Relaxed structures from a DFT study of the aqueous cleavage of the Si-N bond of SiF2-NH in the ring SiF2NH(SiH2NH)2 (a cluster model of silicon nitride) by HF with H3O⁺; 3 further explicit waters, its parts already together

They can include metastable forms and fragments. Learned potentials proposed many of the starting structures.

The reactants' complex (3 F, 17 H, 3 N, 4 O and 3 Si atoms, charge +1, singlet), relaxed in B3LYP-D4 in a continuum of water:
30
pbc="F F F"
F 1.277 -1.283 1.401
Si -0.272 -1.089 1.773
F -0.303 -1.596 3.295
N -1.343 -2.053 0.879
Si -2.342 -1.728 -0.49
N -2.29 0.088 -0.687
Si -2.144 1.097 0.839
N -0.696 0.531 1.56
F -0.075 0.595 -1.931
O 1.292 -1.708 -1.962
O 1.86 1.674 -0.92
O 1.435 2.535 1.533
O 3.416 -0.366 -0.949
H -1.437 -3.015 1.224
H -3.746 -2.092 -0.233
H -1.849 -2.283 -1.762
H -1.417 0.329 -1.276
H -2.02 2.503 0.432
H -3.372 0.8 1.597
H 0.046 1.239 1.681
H 0.984 1.255 -1.321
H 1.187 3.471 1.597
H 1.689 2.011 0.014
H 1.374 -2.049 -2.865
H 2.54 0.904 -0.866
H 0.732 -0.898 -2.038
H 2.209 2.433 2.11
H -3.099 0.39 -1.252
H 2.733 -0.988 -1.317
H 3.629 -0.707 -0.066

The products' complex (3 F, 17 H, 3 N, 4 O and 3 Si atoms, charge +1, singlet), relaxed in B3LYP-D4 in a continuum of water:
30
pbc="F F F"
F 3.108 0.036 0.407
Si 2.056 0.434 -0.83
F 3.264 0.441 -1.923
N 0.87 1.019 -2.288
Si -0.578 2.055 -1.911
N -1.414 1.459 -0.542
Si -2.587 0.228 -0.476
N -1.711 -1.321 -0.016
F 1.734 1.876 -0.123
O -0.246 1.701 2.161
O -0.524 -1.054 2.511
O 1.1 -0.886 -0.645
O 1.599 -2.499 1.511
H 0.574 0.173 -2.792
H -0.05 3.41 -1.698
H -1.452 1.953 -3.095
H -1.019 1.712 0.384
H -3.166 -0.026 -1.805
H -3.577 0.405 0.599
H -2.257 -2.179 -0.171
H -0.819 -1.401 -0.539
H -0.878 -1.39 3.349
H 1.451 1.526 -2.97
H 0.66 1.863 1.856
H -0.282 0.734 2.339
H 0.273 -1.601 2.312
H 1.353 -1.492 0.095
H -1.417 -1.306 0.993
H 1.447 -3.451 1.404
H 2.485 -2.423 1.902

An intermediate (3 F, 17 H, 3 N, 4 O and 3 Si atoms, charge +1, singlet), relaxed in B3LYP-D4 in a continuum of water:
30
pbc="F F F"
F -0.859 -0.743 -0.083
Si 0.873 -1.063 -0.409
F 2.489 -1.301 -0.773
N 0.511 -2.733 -0.106
Si -0.698 -3.126 1.027
N -0.515 -1.975 2.499
Si 0.058 -0.204 2.314
N 1.184 -0.089 1.02
F 0.623 -0.38 -1.882
O -0.521 3.023 -1.524
O 1.217 2.733 0.327
O 0.656 1.896 -3.528
O -2.362 1.402 -0.781
H 1.284 -3.393 -0.192
H -0.446 -4.459 1.606
H -2.102 -2.963 0.628
H -1.414 -1.964 3.008
H 0.742 0.063 3.593
H -1.178 0.573 2.178
H 2.163 -0.086 1.316
H -1.29 2.394 -1.256
H 2.115 2.953 0.032
H -0.097 2.628 -2.366
H -2.977 1.162 -1.492
H 0.192 2.941 -0.783
H 1.238 1.768 0.536
H 0.13 1.812 -4.339
H 0.73 0.991 -3.171
H 0.135 -2.434 3.158
H -1.882 0.575 -0.556

An intermediate (3 F, 17 H, 3 N, 4 O and 3 Si atoms, charge +1, singlet), relaxed in B3LYP-D4 in a continuum of water:
30
pbc="F F F"
F 2.063 -0.063 0.783
Si 1.796 -0.77 -0.676
F 2.994 -1.782 -1.108
N 0.355 -0.599 -1.575
Si -1.172 -1.406 -1.669
N -1.661 -1.709 -0.019
Si -0.531 -2.035 1.243
N 1.048 -2.277 0.387
F 2.545 0.535 -1.446
O 0.934 1.894 2.472
O 0.871 2.78 -1.547
O -0.606 2.665 0.565
O -2.582 1.03 0.543
H 0.42 0.156 -2.26
H -2.129 -0.506 -2.348
H -1.1 -2.688 -2.412
H -2.549 -2.212 0.079
H -0.884 -3.265 1.977
H -0.303 -0.903 2.157
H 1.777 -2.504 1.077
H -0.034 2.677 -0.284
H 1.004 -3.118 -0.206
H -0.012 2.365 1.345
H 0.435 1.546 3.228
H 1.586 2.113 -1.537
H 1.317 3.64 -1.596
H -1.378 1.995 0.482
H 1.385 1.121 2.084
H -2.329 0.092 0.385
H -3.258 1.23 -0.124

An intermediate (3 F, 17 H, 3 N, 4 O and 3 Si atoms, charge +1, singlet), relaxed in B3LYP-D4 in a continuum of water:
30
pbc="F F F"
F -0.174 -0.77 2.449
Si -0.177 -1.828 1.191
F 0.752 -2.9 2.073
N -1.41 -0.531 0.329
Si -1.963 -0.813 -1.362
N -0.489 -0.619 -2.23
Si 1.018 -1.376 -1.796
N 0.977 -1.717 -0.087
F -1.435 -2.865 1.16
O 2.671 0.591 0.863
O 0.027 2.273 -1.728
O 0.94 2.473 0.662
O -0.754 2.027 2.555
H -2.222 -0.48 0.958
H -2.566 -2.159 -1.382
H -2.938 0.223 -1.751
H -0.594 -0.45 -3.236
H 1.235 -2.642 -2.536
H 2.13 -0.45 -2.112
H 2.179 -0.218 0.609
H -0.679 1.07 2.726
H 1.644 1.732 0.764
H 2.957 0.44 1.778
H 1.75 -2.357 0.127
H -0.15 1.332 -1.952
H -0.812 2.736 -1.879
H 0.529 2.39 -0.274
H -0.985 0.405 0.388
H -1.685 2.17 2.321
H 0.222 2.313 1.372
